Relaxed structures from a DFT study of these cases:
- tetrakis(dimethylamido)hafnium adsorbed on a full inhibitor layer of diethyl sulfide (bound by Et2S → C4H9S* + ½ H2; 2.7 per nm²) on bare Cu(111)
- the reaction Hf(NMe2)4 → Hf(NMe2)3* + NMe2* (Hf(NMe2)4 = tetrakis(dimethylamido)hafnium) at a full inhibitor layer of diethyl sulfide (bound by Et2S → C4H9S* + ½ H2; 2.7 per nm²) on bare Cu(111)
- the reaction Hf(NMe2)4 → C8H23HfN4* + H* (by C-H scission; Hf(NMe2)4 = tetrakis(dimethylamido)hafnium) at a full inhibitor layer of diethyl sulfide (bound by Et2S → C4H9S* + ½ H2; 2.7 per nm²) on bare Cu(111)
- the reaction [C4H9S]* + Hf(NMe2)4 → NMe2* + [C4H9S]Hf(NMe2)3* (Hf(NMe2)4 = tetrakis(dimethylamido)hafnium) at a full inhibitor layer of diethyl sulfide (bound by Et2S → C4H9S* + ½ H2; 2.7 per nm²) on bare Cu(111)
- tetrakis(dimethylamido)hafnium adsorbed on a full inhibitor layer of diethyl sulfide (bound by Et2S → C4H9S* + ½ H2; 2.7 per nm²), less one molecule per cell, on bare Cu(111)
- the reaction Hf(NMe2)4 → Hf(NMe2)3* + NMe2* (Hf(NMe2)4 = tetrakis(dimethylamido)hafnium) at a full inhibitor layer of diethyl sulfide (bound by Et2S → C4H9S* + ½ H2; 2.7 per nm²), less one molecule per cell, on bare Cu(111)
- the reaction Hf(NMe2)4 → C8H23HfN4* + H* (by C-H scission; Hf(NMe2)4 = tetrakis(dimethylamido)hafnium) at a full inhibitor layer of diethyl sulfide (bound by Et2S → C4H9S* + ½ H2; 2.7 per nm²), less one molecule per cell, on bare Cu(111)
- the reaction [C4H9S]* + Hf(NMe2)4 → NMe2* + [C4H9S]Hf(NMe2)3* (Hf(NMe2)4 = tetrakis(dimethylamido)hafnium) at a full inhibitor layer of diethyl sulfide (bound by Et2S → C4H9S* + ½ H2; 2.7 per nm²), less one molecule per cell, on bare Cu(111)

They can include metastable forms and reference structures, such as a clean host or a free molecule. Learned potentials proposed many of the starting structures, and made any amorphous part.

A slab (C20Cu108H51HfN4S3), relaxed in r2SCAN+rVV10 with the first 54 atoms held:
187
Lattice="13.0813 0 0 -6.5407 11.3288 0 0 0 27.5" pbc="T T F"
Cu 2.907 0 6
Cu 7.267 0 6
Cu 11.628 0 6
Cu 0.727 1.259 6
Cu 5.087 1.259 6
Cu 9.448 1.259 6
Cu -1.454 2.518 6
Cu 2.907 2.518 6
Cu 7.267 2.518 6
Cu 0.727 3.776 6
Cu 5.087 3.776 6
Cu 9.448 3.776 6
Cu -1.454 5.035 6
Cu 2.907 5.035 6
Cu 7.267 5.035 6
Cu -3.634 6.294 6
Cu 0.727 6.294 6
Cu 5.087 6.294 6
Cu -1.454 7.553 6
Cu 2.907 7.553 6
Cu 7.267 7.553 6
Cu -3.634 8.811 6
Cu 0.727 8.811 6
Cu 5.087 8.811 6
Cu -5.814 10.07 6
Cu -1.453 10.07 6
Cu 2.907 10.07 6
Cu 1.454 0 8.055
Cu 5.814 0 8.055
Cu 10.174 0 8.055
Cu -0.727 1.259 8.055
Cu 3.634 1.259 8.055
Cu 7.994 1.259 8.055
Cu 1.454 2.518 8.055
Cu 5.814 2.518 8.055
Cu 10.174 2.518 8.055
Cu -0.727 3.776 8.055
Cu 3.634 3.776 8.055
Cu 7.994 3.776 8.055
Cu -2.907 5.035 8.055
Cu 1.454 5.035 8.055
Cu 5.814 5.035 8.055
Cu -0.727 6.294 8.055
Cu 3.634 6.294 8.055
Cu 7.994 6.294 8.055
Cu -2.907 7.553 8.055
Cu 1.454 7.553 8.055
Cu 5.814 7.553 8.055
Cu -5.087 8.811 8.055
Cu -0.727 8.811 8.055
Cu 3.634 8.811 8.055
Cu -2.907 10.07 8.055
Cu 1.454 10.07 8.055
Cu 5.814 10.07 8.055
Cu 10.885 1.238 10.078
Cu 2.182 1.268 10.112
Cu 6.513 1.251 10.096
Cu -0.01 2.504 10.07
Cu 4.34 2.501 10.085
Cu 8.717 2.511 10.096
Cu 2.188 3.737 10.133
Cu 6.545 3.78 10.103
Cu 10.866 3.756 10.108
Cu -0.011 5.019 10.07
Cu 4.337 5.023 10.09
Cu -2.198 6.303 10.131
Cu 2.178 6.254 10.097
Cu 6.546 6.281 10.097
Cu -0.023 7.538 10.095
Cu 8.722 7.54 10.094
Cu 4.359 7.556 10.092
Cu 2.185 8.815 10.102
Cu 6.51 8.804 10.098
Cu 4.351 10.037 10.142
Cu -4.358 10.078 10.103
Cu -0.015 10.06 10.092
Cu -2.179 11.297 10.113
Cu 2.176 11.3 10.105
Cu 6.536 11.31 10.078
Cu 8.722 5.006 10.152
Cu -2.167 8.809 10.151
Cu 7.256 0.026 12.098
Cu 11.643 0.009 12.098
Cu 0.703 1.247 12.103
Cu 9.447 1.222 12.104
Cu 7.237 2.496 12.107
Cu 11.627 2.467 12.106
Cu 0.677 3.741 12.086
Cu 5.092 3.77 12.081
Cu -1.448 4.99 12.078
Cu 0.716 6.254 12.098
Cu 5.046 6.273 12.081
Cu 2.872 7.487 12.083
Cu 7.249 7.58 12.084
Cu 0.744 8.781 12.066
Cu -3.664 8.851 12.115
Cu 7.261 10.079 12.116
Cu 2.884 0.018 12.164
Cu 5.066 1.28 12.156
Cu 2.87 4.975 12.212
Cu 7.188 5.04 12.194
Cu -3.63 6.328 12.16
Cu -1.431 7.49 12.232
Cu -1.404 10.099 12.235
Cu 2.879 10.08 12.227
Cu 9.452 3.662 12.255
Cu 5.085 8.754 12.267
Cu 2.89 2.554 12.397
H 3.646 1.174 13.14
H 0.385 3.333 14.138
S 8.544 5.488 14.057
C 3.125 3.807 14.228
H 3.053 4.917 14.242
C -0.847 9.799 14.162
C 9.258 3.87 14.273
C 4.817 8.826 14.251
H 0.221 9.562 14.256
H 4.165 3.542 14.436
S -1.745 8.259 14.365
S 3.212 9.643 14.439
H -1.781 4.483 14.63
H 5.557 9.563 14.569
H 8.488 3.218 14.689
H 8.377 0.872 14.826
H 0.987 7.154 14.841
H -5.411 10.408 14.751
H 10.85 0.393 14.894
H 5.835 0.467 14.937
H 4.056 6.902 14.896
H 5.805 7.018 14.864
H 0.833 4.8 15.034
H 0.496 0.675 15.142
H 10.944 2.826 15.09
C 0.882 3.704 15.07
C 10.536 3.842 15.083
C 4.894 7.572 15.105
H -2.308 11.078 15.11
N 2.233 3.224 15.15
C -1.238 10.867 15.165
H 7.95 7.34 15.4
C 3.592 11.113 15.455
H -1.3 6.314 15.631
C -5.662 11.079 15.593
C 8.396 6.379 15.669
C 8.861 0.548 15.755
C -0.961 7.343 15.769
C 0.549 7.432 15.806
H 0.285 3.35 15.915
H 5.594 2.921 15.991
H -3.671 6.573 16.022
H 0.889 8.441 16.039
H 10.399 4.155 16.13
H 4.892 7.791 16.183
H -0.999 10.586 16.202
H 6.599 10.614 16.162
H 9.083 1.439 16.348
H 6.568 5.413 16.296
H -3.681 9.399 16.279
H 1.61 11.261 16.31
N 2.022 0.003 16.438
H 4.069 10.745 16.368
H 0.948 6.76 16.572
Hf 2.673 1.898 16.696
C 7.578 5.593 16.668
H -1.41 7.729 16.689
H 6.537 1.757 16.925
H 8.039 4.624 16.869
C 5.745 2.516 16.997
C -4.021 10.117 17.042
N 4.523 1.963 17.533
H 6.125 3.329 17.631
H 7.504 6.134 17.615
H -4.803 9.623 17.64
H -3.174 10.328 17.699
N 1.392 2.499 18.154
H 0.084 0.873 18.256
H -0.722 2.456 18.265
H 2.494 4.287 18.288
H 0.736 4.514 18.294
C 0.165 1.899 18.617
C 1.551 3.854 18.639
H 5.434 0.578 18.851
C 4.721 1.418 18.861
H 3.777 1.052 19.275
H 5.115 2.174 19.556
H 0.111 1.88 19.716
H 1.561 3.895 19.739

A slab (C20Cu108H51HfN4S3), relaxed in r2SCAN+rVV10 with the first 54 atoms held:
187
Lattice="13.0813 0 0 -6.5407 11.3288 0 0 0 27.5" pbc="T T F"
Cu 2.907 0 6
Cu 7.267 0 6
Cu 11.628 0 6
Cu 0.727 1.259 6
Cu 5.087 1.259 6
Cu 9.448 1.259 6
Cu -1.454 2.518 6
Cu 2.907 2.518 6
Cu 7.267 2.518 6
Cu 0.727 3.776 6
Cu 5.087 3.776 6
Cu 9.448 3.776 6
Cu -1.454 5.035 6
Cu 2.907 5.035 6
Cu 7.267 5.035 6
Cu -3.634 6.294 6
Cu 0.727 6.294 6
Cu 5.087 6.294 6
Cu -1.454 7.553 6
Cu 2.907 7.553 6
Cu 7.267 7.553 6
Cu -3.634 8.811 6
Cu 0.727 8.811 6
Cu 5.087 8.811 6
Cu -5.814 10.07 6
Cu -1.453 10.07 6
Cu 2.907 10.07 6
Cu 1.454 0 8.055
Cu 5.814 0 8.055
Cu 10.174 0 8.055
Cu -0.727 1.259 8.055
Cu 3.634 1.259 8.055
Cu 7.994 1.259 8.055
Cu 1.454 2.518 8.055
Cu 5.814 2.518 8.055
Cu 10.174 2.518 8.055
Cu -0.727 3.776 8.055
Cu 3.634 3.776 8.055
Cu 7.994 3.776 8.055
Cu -2.907 5.035 8.055
Cu 1.454 5.035 8.055
Cu 5.814 5.035 8.055
Cu -0.727 6.294 8.055
Cu 3.634 6.294 8.055
Cu 7.994 6.294 8.055
Cu -2.907 7.553 8.055
Cu 1.454 7.553 8.055
Cu 5.814 7.553 8.055
Cu -5.087 8.811 8.055
Cu -0.727 8.811 8.055
Cu 3.634 8.811 8.055
Cu -2.907 10.07 8.055
Cu 1.454 10.07 8.055
Cu 5.814 10.07 8.055
Cu 6.515 1.244 10.092
Cu 10.892 1.249 10.084
Cu 2.174 1.251 10.077
Cu -0.006 2.516 10.085
Cu 4.346 2.504 10.073
Cu 8.715 2.52 10.097
Cu 2.189 3.763 10.147
Cu 6.53 3.778 10.102
Cu 10.867 3.761 10.112
Cu -0.008 5.016 10.078
Cu 4.322 5.03 10.113
Cu 8.702 4.997 10.147
Cu -2.196 6.276 10.078
Cu 2.18 6.266 10.101
Cu 6.541 6.263 10.107
Cu 0 7.539 10.07
Cu -4.36 7.555 10.113
Cu 4.368 7.563 10.116
Cu -2.189 8.812 10.125
Cu 2.184 8.816 10.111
Cu 6.521 8.797 10.095
Cu 4.354 10.044 10.136
Cu -4.349 10.056 10.137
Cu -0.015 10.061 10.088
Cu -2.174 11.289 10.117
Cu 2.185 11.3 10.111
Cu 6.541 11.311 10.073
Cu 7.265 0.013 12.099
Cu 11.637 0.032 12.085
Cu 9.452 1.25 12.1
Cu 0.707 1.254 12.104
Cu -1.44 2.498 12.127
Cu 7.231 2.48 12.076
Cu 0.704 3.752 12.13
Cu 5.051 3.773 12.088
Cu -1.449 5.01 12.112
Cu -3.619 6.276 12.1
Cu 0.707 6.268 12.098
Cu 5.05 6.28 12.097
Cu -1.449 7.481 12.071
Cu 2.889 7.518 12.085
Cu 7.262 7.531 12.09
Cu 0.726 8.777 12.083
Cu 7.257 10.075 12.097
Cu 2.894 0.018 12.151
Cu 5.067 1.262 12.156
Cu 2.891 2.5 12.184
Cu 7.2 5.018 12.226
Cu -3.652 8.787 12.24
Cu -1.37 10.034 12.234
Cu 2.875 10.074 12.24
Cu 9.486 3.724 12.282
Cu 5.133 8.799 12.273
Cu 2.849 5.009 12.374
H 3.626 1.252 13.128
H 0.376 6.296 14.152
C 5.114 9.263 14.235
C -1.307 9.576 14.191
C 9.11 3.582 14.258
H 8.576 2.643 14.434
S 7.9 4.907 14.381
H -0.804 8.62 14.386
S -3.075 9.232 14.414
S 3.354 9.66 14.447
H 5.645 10.206 14.417
C 2.882 5.058 14.467
H 1.252 0.872 14.559
H 5.606 2.937 14.609
H 3.512 5.954 14.554
H 3.468 4.155 14.679
H 10.578 0.581 14.828
H 5.319 0.297 14.911
H -2.508 6.961 14.851
H 0.306 10.756 14.944
H -2.249 4.651 15.048
H 5.085 7.242 15.015
H 6.671 7.999 14.993
H 0.189 2.162 15.118
H 10.951 2.901 15.139
C 0.922 6.3 15.135
C -0.77 10.654 15.12
C 10.258 3.742 15.242
H 1.519 7.223 15.153
C 5.609 8.186 15.186
H 8.891 0.307 15.254
N 1.721 5.122 15.259
H -4.126 7.362 15.395
C -3.089 7.703 15.408
C 3.362 11.238 15.371
C 0.836 1.344 15.467
C 6.072 3.087 15.59
H 5.935 5.246 15.613
H 6.811 2.294 15.729
C 6.692 4.462 15.697
H 3.242 0.294 15.922
H 0.158 6.338 15.917
H 0.194 0.595 15.962
H 5.489 8.454 16.244
H -0.927 10.424 16.183
N 1.873 1.834 16.349
H 9.914 3.768 16.285
H 5.299 2.969 16.356
H 7.211 4.599 16.65
C 2.769 0.786 16.778
Hf 1.745 3.791 16.841
C -2.566 7.898 16.817
H -1.517 8.199 16.814
C 3.75 11.083 16.828
H 4.767 10.699 16.926
H 3.995 6.075 17.034
H 2.234 0.004 17.341
H 10.25 0.725 17.33
H 3.074 10.4 17.345
H 3.557 1.189 17.42
H -2.64 6.956 17.368
H -3.139 8.656 17.354
H -0.822 2.131 17.664
N 0.076 3.996 17.984
N 3.294 4.365 18.016
H 5.209 5.263 18.038
C 4.144 5.53 17.969
H -1.945 3.405 18.166
C -0.928 3.009 18.304
H -1.028 5.687 18.625
H 0.725 5.913 18.569
C -0.063 5.188 18.798
H 3.931 6.22 18.801
C 3.452 3.612 19.245
H 2.735 2.783 19.288
H 4.458 3.175 19.334
H -0.851 2.675 19.351
H 0 4.959 19.873
H 3.281 4.239 20.133

A slab (C12Cu108H27S3), relaxed in r2SCAN+rVV10 with the first 54 atoms held:
150
Lattice="13.0813 0 0 -6.5407 11.3288 0 0 0 25" pbc="T T F"
Cu 2.907 0 6
Cu 7.267 0 6
Cu 11.628 0 6
Cu 0.727 1.259 6
Cu 5.087 1.259 6
Cu 9.448 1.259 6
Cu -1.454 2.518 6
Cu 2.907 2.518 6
Cu 7.267 2.518 6
Cu 0.727 3.776 6
Cu 5.087 3.776 6
Cu 9.448 3.776 6
Cu -1.454 5.035 6
Cu 2.907 5.035 6
Cu 7.267 5.035 6
Cu -3.634 6.294 6
Cu 0.727 6.294 6
Cu 5.087 6.294 6
Cu -1.454 7.553 6
Cu 2.907 7.553 6
Cu 7.267 7.553 6
Cu -3.634 8.811 6
Cu 0.727 8.811 6
Cu 5.087 8.811 6
Cu -5.814 10.07 6
Cu -1.453 10.07 6
Cu 2.907 10.07 6
Cu 1.454 0 8.056
Cu 5.814 0 8.056
Cu 10.174 0 8.056
Cu -0.727 1.259 8.056
Cu 3.634 1.259 8.056
Cu 7.994 1.259 8.056
Cu 1.454 2.518 8.056
Cu 5.814 2.518 8.056
Cu 10.174 2.518 8.056
Cu -0.727 3.776 8.056
Cu 3.634 3.776 8.056
Cu 7.994 3.776 8.056
Cu -2.907 5.035 8.056
Cu 1.454 5.035 8.056
Cu 5.814 5.035 8.056
Cu -0.727 6.294 8.056
Cu 3.634 6.294 8.056
Cu 7.994 6.294 8.056
Cu -2.907 7.553 8.056
Cu 1.454 7.553 8.056
Cu 5.814 7.553 8.056
Cu -5.087 8.811 8.056
Cu -0.727 8.811 8.056
Cu 3.634 8.811 8.056
Cu -2.907 10.07 8.056
Cu 1.454 10.07 8.056
Cu 5.814 10.07 8.056
Cu 2.172 1.246 10.081
Cu 6.535 1.244 10.076
Cu 10.89 1.249 10.086
Cu -0.011 2.511 10.088
Cu 4.349 2.501 10.084
Cu 8.717 2.522 10.098
Cu 2.168 3.764 10.088
Cu 6.533 3.78 10.114
Cu 10.868 3.763 10.12
Cu -0.011 5.014 10.088
Cu 4.347 5.026 10.087
Cu 8.701 5.001 10.147
Cu -2.195 6.275 10.084
Cu 2.172 6.28 10.085
Cu 6.542 6.267 10.112
Cu -0.005 7.537 10.079
Cu -4.357 7.555 10.12
Cu 4.367 7.562 10.118
Cu -2.185 8.814 10.144
Cu 2.183 8.814 10.112
Cu 6.517 8.8 10.102
Cu -4.357 10.036 10.117
Cu 4.351 10.045 10.137
Cu -0.019 10.055 10.102
Cu -2.176 11.295 10.113
Cu 2.181 11.298 10.114
Cu 6.54 11.314 10.08
Cu 2.886 0.025 12.098
Cu 7.261 0.011 12.108
Cu 11.645 0.03 12.093
Cu 9.452 1.246 12.101
Cu 0.727 1.257 12.13
Cu 5.065 1.268 12.107
Cu -1.431 2.497 12.129
Cu 2.884 2.51 12.127
Cu 7.235 2.479 12.086
Cu 0.722 3.758 12.139
Cu 5.039 3.754 12.121
Cu -1.44 5.012 12.129
Cu 2.884 5.007 12.134
Cu -3.615 6.278 12.108
Cu 0.724 6.257 12.133
Cu 5.041 6.261 12.111
Cu -1.436 7.484 12.096
Cu 2.879 7.5 12.105
Cu 7.258 7.536 12.093
Cu 0.705 8.768 12.097
Cu 7.255 10.076 12.104
Cu 7.199 5.018 12.241
Cu 2.869 10.069 12.228
Cu 9.482 3.721 12.279
Cu -3.647 8.785 12.253
Cu 5.12 8.794 12.269
Cu -1.403 10.09 12.264
C 5.013 9.125 14.247
C 9.114 3.611 14.254
C -1.458 9.895 14.251
S 7.953 4.985 14.389
S -3.167 9.309 14.436
S 3.268 9.595 14.423
H 8.546 2.695 14.453
H -0.826 9.048 14.539
H 5.589 10.018 14.512
H 5.129 3.75 14.68
H 10.547 0.503 14.81
H 4.741 0.628 14.84
H 6.414 0.096 14.942
H 4.809 7.059 14.88
H -2.253 7.161 14.908
H -2.222 4.65 15.02
H 6.449 7.702 14.955
H 6.352 2.543 15.08
H 10.967 2.899 15.085
C 5.395 7.948 15.13
C -1.162 11.112 15.111
C 10.283 3.743 15.216
H 8.86 0.253 15.262
H -3.936 7.293 15.396
C -2.969 7.798 15.44
C 3.327 11.167 15.356
C 5.842 3.435 15.451
C 6.815 4.548 15.766
H 6.302 5.48 16.014
H 5.262 8.156 16.201
H -1.296 10.916 16.183
H 5.278 3.154 16.344
H 9.962 3.758 16.267
H 7.471 4.295 16.604
C 3.74 10.979 16.802
C -2.531 8.092 16.861
H -1.562 8.593 16.885
H 4.732 10.528 16.87
H 10.32 0.617 17.308
H 3.033 10.338 17.33
H -2.432 7.155 17.417
H -3.258 8.724 17.375

A slab (C12Cu108H27S3), relaxed in r2SCAN+rVV10 with the first 54 atoms held:
150
Lattice="13.0813 0 0 -6.5407 11.3288 0 0 0 25" pbc="T T F"
Cu 2.907 0 6
Cu 7.267 0 6
Cu 11.628 0 6
Cu 0.727 1.259 6
Cu 5.087 1.259 6
Cu 9.448 1.259 6
Cu -1.454 2.518 6
Cu 2.907 2.518 6
Cu 7.267 2.518 6
Cu 0.727 3.776 6
Cu 5.087 3.776 6
Cu 9.448 3.776 6
Cu -1.454 5.035 6
Cu 2.907 5.035 6
Cu 7.267 5.035 6
Cu -3.634 6.294 6
Cu 0.727 6.294 6
Cu 5.087 6.294 6
Cu -1.454 7.553 6
Cu 2.907 7.553 6
Cu 7.267 7.553 6
Cu -3.634 8.811 6
Cu 0.727 8.811 6
Cu 5.087 8.811 6
Cu -5.814 10.07 6
Cu -1.453 10.07 6
Cu 2.907 10.07 6
Cu 1.454 0 8.056
Cu 5.814 0 8.056
Cu 10.174 0 8.056
Cu -0.727 1.259 8.056
Cu 3.634 1.259 8.056
Cu 7.994 1.259 8.056
Cu 1.454 2.518 8.056
Cu 5.814 2.518 8.056
Cu 10.174 2.518 8.056
Cu -0.727 3.776 8.056
Cu 3.634 3.776 8.056
Cu 7.994 3.776 8.056
Cu -2.907 5.035 8.056
Cu 1.454 5.035 8.056
Cu 5.814 5.035 8.056
Cu -0.727 6.294 8.056
Cu 3.634 6.294 8.056
Cu 7.994 6.294 8.056
Cu -2.907 7.553 8.056
Cu 1.454 7.553 8.056
Cu 5.814 7.553 8.056
Cu -5.087 8.811 8.056
Cu -0.727 8.811 8.056
Cu 3.634 8.811 8.056
Cu -2.907 10.07 8.056
Cu 1.454 10.07 8.056
Cu 5.814 10.07 8.056
Cu 2.174 1.248 10.082
Cu 10.893 1.246 10.086
Cu 6.53 1.257 10.09
Cu -0.007 2.507 10.092
Cu 4.347 2.507 10.08
Cu 8.692 2.512 10.116
Cu 2.166 3.769 10.089
Cu 6.542 3.755 10.143
Cu 10.88 3.759 10.096
Cu -0.002 5.015 10.083
Cu 4.348 5.029 10.083
Cu 8.696 5.007 10.107
Cu -2.18 6.283 10.094
Cu 2.189 6.301 10.118
Cu 6.539 6.259 10.111
Cu -0.022 7.528 10.104
Cu 8.722 7.547 10.089
Cu 4.358 7.57 10.145
Cu 2.183 8.797 10.102
Cu 6.524 8.803 10.094
Cu -4.356 10.041 10.11
Cu 4.353 10.05 10.126
Cu -0.024 10.06 10.096
Cu -2.179 11.301 10.11
Cu 2.174 11.306 10.103
Cu 6.534 11.316 10.084
Cu -2.178 8.806 10.156
Cu 2.876 0.018 12.111
Cu 11.638 0.025 12.114
Cu 0.721 1.261 12.134
Cu 5.041 1.288 12.098
Cu 9.473 1.252 12.107
Cu 2.875 2.509 12.132
Cu 11.636 2.499 12.138
Cu 0.719 3.752 12.143
Cu 5.022 3.769 12.106
Cu -1.44 4.983 12.119
Cu 2.885 4.997 12.141
Cu 0.716 6.24 12.129
Cu 5.067 6.251 12.106
Cu 9.436 6.259 12.065
Cu 7.257 7.52 12.088
Cu 0.688 8.776 12.063
Cu -5.803 10.1 12.118
Cu 0.714 11.311 12.09
Cu 7.244 2.414 12.214
Cu 9.484 3.758 12.161
Cu 7.23 5.035 12.243
Cu -1.439 7.463 12.193
Cu 2.874 7.481 12.211
Cu -3.715 8.796 12.186
Cu 5.189 8.85 12.222
Cu 2.852 10.105 12.167
Cu -1.431 10.159 12.256
S -2.394 8.392 14.024
S 3.228 8.798 14.034
C 7.21 2.517 14.22
S 7.947 4.144 14.237
C 4.977 9.067 14.233
C -1.479 9.895 14.278
H 6.159 2.617 14.502
H -0.479 9.641 14.639
H 5.112 10.09 14.593
H 5.569 7.046 14.714
H 8.994 1.438 14.82
H -3.185 11.122 14.807
H 7.497 0.517 14.957
H 6.791 8.28 15.032
H 4.919 0.526 15.144
C 7.937 1.511 15.094
C 5.719 8.063 15.086
H 1.969 6.398 15.222
H -3.116 6.48 15.175
C -2.173 10.91 15.164
H 5.316 4.889 15.322
H -0.617 6.442 15.341
C -2.56 7.348 15.54
H 1.334 8.83 15.454
H 7.589 6.059 15.586
C 2.354 8.48 15.633
C 7.427 5.001 15.801
C 2.39 7.015 16.02
C -1.209 6.961 16.099
H 5.424 8.095 16.144
H 7.877 1.761 16.162
C 5.986 4.713 16.169
H 3.411 6.677 16.198
H -2.239 10.586 16.212
H -3.18 7.894 16.254
H -0.654 7.841 16.428
H 2.821 9.138 16.369
H 5.856 3.679 16.491
H 8.12 4.693 16.586
H 1.808 6.846 16.93
H 5.676 5.362 16.992
H -1.327 6.297 16.959

A slab (C20Cu108H51HfN4S3), relaxed in r2SCAN+rVV10 with the first 54 atoms held:
187
Lattice="13.0813 0 0 -6.5407 11.3288 0 0 0 27.5" pbc="T T F"
Cu 2.907 0 6
Cu 7.267 0 6
Cu 11.628 0 6
Cu 0.727 1.259 6
Cu 5.087 1.259 6
Cu 9.448 1.259 6
Cu -1.454 2.518 6
Cu 2.907 2.518 6
Cu 7.267 2.518 6
Cu 0.727 3.776 6
Cu 5.087 3.776 6
Cu 9.448 3.776 6
Cu -1.454 5.035 6
Cu 2.907 5.035 6
Cu 7.267 5.035 6
Cu -3.634 6.294 6
Cu 0.727 6.294 6
Cu 5.087 6.294 6
Cu -1.454 7.553 6
Cu 2.907 7.553 6
Cu 7.267 7.553 6
Cu -3.634 8.811 6
Cu 0.727 8.811 6
Cu 5.087 8.811 6
Cu -5.814 10.07 6
Cu -1.453 10.07 6
Cu 2.907 10.07 6
Cu 1.454 0 8.055
Cu 5.814 0 8.055
Cu 10.174 0 8.055
Cu -0.727 1.259 8.055
Cu 3.634 1.259 8.055
Cu 7.994 1.259 8.055
Cu 1.454 2.518 8.055
Cu 5.814 2.518 8.055
Cu 10.174 2.518 8.055
Cu -0.727 3.776 8.055
Cu 3.634 3.776 8.055
Cu 7.994 3.776 8.055
Cu -2.907 5.035 8.055
Cu 1.454 5.035 8.055
Cu 5.814 5.035 8.055
Cu -0.727 6.294 8.055
Cu 3.634 6.294 8.055
Cu 7.994 6.294 8.055
Cu -2.907 7.553 8.055
Cu 1.454 7.553 8.055
Cu 5.814 7.553 8.055
Cu -5.087 8.811 8.055
Cu -0.727 8.811 8.055
Cu 3.634 8.811 8.055
Cu -2.907 10.07 8.055
Cu 1.454 10.07 8.055
Cu 5.814 10.07 8.055
Cu 2.175 1.239 10.077
Cu 10.899 1.241 10.077
Cu 6.529 1.26 10.1
Cu 0.017 2.523 10.141
Cu 4.339 2.504 10.08
Cu 8.691 2.509 10.129
Cu 2.153 3.749 10.119
Cu 10.877 3.742 10.09
Cu 6.55 3.755 10.13
Cu 0.01 4.993 10.108
Cu 4.358 5.025 10.062
Cu 8.706 5.012 10.09
Cu -2.182 6.293 10.09
Cu 2.158 6.282 10.094
Cu 6.544 6.281 10.096
Cu -0.019 7.503 10.133
Cu -4.366 7.565 10.085
Cu 4.351 7.564 10.104
Cu -2.179 8.807 10.144
Cu 2.174 8.808 10.091
Cu 6.509 8.818 10.105
Cu 4.35 10.043 10.147
Cu -4.359 10.057 10.125
Cu -0.021 10.06 10.068
Cu -2.193 11.302 10.117
Cu 2.181 11.297 10.108
Cu 6.54 11.326 10.085
Cu -1.505 5 12.034
Cu 11.652 0.013 12.109
Cu 9.474 1.23 12.096
Cu 5.033 1.275 12.096
Cu 11.639 2.478 12.127
Cu 5.045 3.759 12.088
Cu 2.954 4.999 12.059
Cu 5.062 6.274 12.079
Cu 9.423 6.313 12.056
Cu 2.86 7.508 12.094
Cu 7.273 7.57 12.091
Cu 0.692 8.782 12.052
Cu -5.82 10.095 12.137
Cu 0.725 11.312 12.074
Cu 2.864 0.015 12.188
Cu 0.74 1.248 12.176
Cu 2.882 2.474 12.171
Cu 9.487 3.756 12.164
Cu 7.213 5.09 12.165
Cu 0.691 6.238 12.193
Cu -1.486 7.507 12.212
Cu -3.67 8.824 12.197
Cu -1.422 10.135 12.189
Cu 2.875 10.084 12.221
Cu 7.204 2.424 12.252
Cu 5.129 8.781 12.255
Cu 0.757 3.711 12.398
N 0.675 5.102 13.848
S 8.195 4.226 14.01
H -1.362 4.552 14.137
C 4.813 8.695 14.244
S 3.038 8.898 14.2
C -1.078 9.91 14.165
C 7.353 2.69 14.267
H 2.738 5.351 14.251
S -2.151 8.489 14.275
H -0.059 9.564 14.368
H 4.17 2.93 14.51
H 7.226 9.833 14.515
H 12.254 0.204 14.649
H 9.095 1.471 14.57
C -0.566 5.146 14.617
H 4.841 6.551 14.585
H 5.579 0.666 14.686
H 6.374 2.9 14.699
C 1.764 5.479 14.743
H -0.925 6.168 14.725
H 5.217 9.608 14.675
H 6.38 7.36 14.837
Hf 1.397 1.513 14.871
H 1.703 6.534 15.042
C 5.3 7.463 14.986
C -1.466 11.09 15.032
H -2.541 11.268 14.964
H 10.865 1.125 15.139
C 8.151 1.692 15.075
H 7.604 0.752 15.157
H 8.634 6.162 15.285
C 11.851 0.798 15.487
H -4.674 8.979 15.478
C -5.393 9.81 15.508
C 3.986 3.114 15.575
H -0.417 4.719 15.614
H 1.757 4.854 15.644
C 8.49 5.126 15.604
H 4.086 4.197 15.747
H 1.424 9.822 15.667
N -0.373 1.924 15.787
C 2.504 9.701 15.777
H 2.951 10.696 15.786
N -4.732 11.059 15.804
H -2.366 6.784 15.949
N 2.681 2.632 15.965
H 9.425 4.754 16.031
C -2.081 7.833 16.027
H 8.383 2.034 16.096
H 6.39 5.289 16.083
H 5.111 7.488 16.067
H 0.073 7.587 16.056
H -1.216 10.95 16.094
H 4.774 2.612 16.157
H 6.915 9.557 16.251
H 11.725 0.128 16.353
H 11.193 3.113 16.636
C 7.321 4.974 16.555
H -2.861 8.348 16.588
C -0.724 8 16.677
C -0.91 2.675 16.891
H 7.203 3.939 16.877
H -0.499 9.051 16.861
H 2.507 7.882 16.961
C 2.857 8.914 17.023
C -4.095 10.978 17.103
H -0.248 3.49 17.183
H 3.935 8.901 17.188
H -3.483 10.071 17.184
H 3.103 0.498 17.275
C 2.448 2.914 17.37
H 7.478 5.59 17.444
H 2.332 3.995 17.549
H -0.704 7.479 17.638
H 1.557 2.406 17.739
H -1.068 2.033 17.774
H 2.393 9.379 17.897
H -4.833 10.936 17.922
H 3.299 2.58 17.982
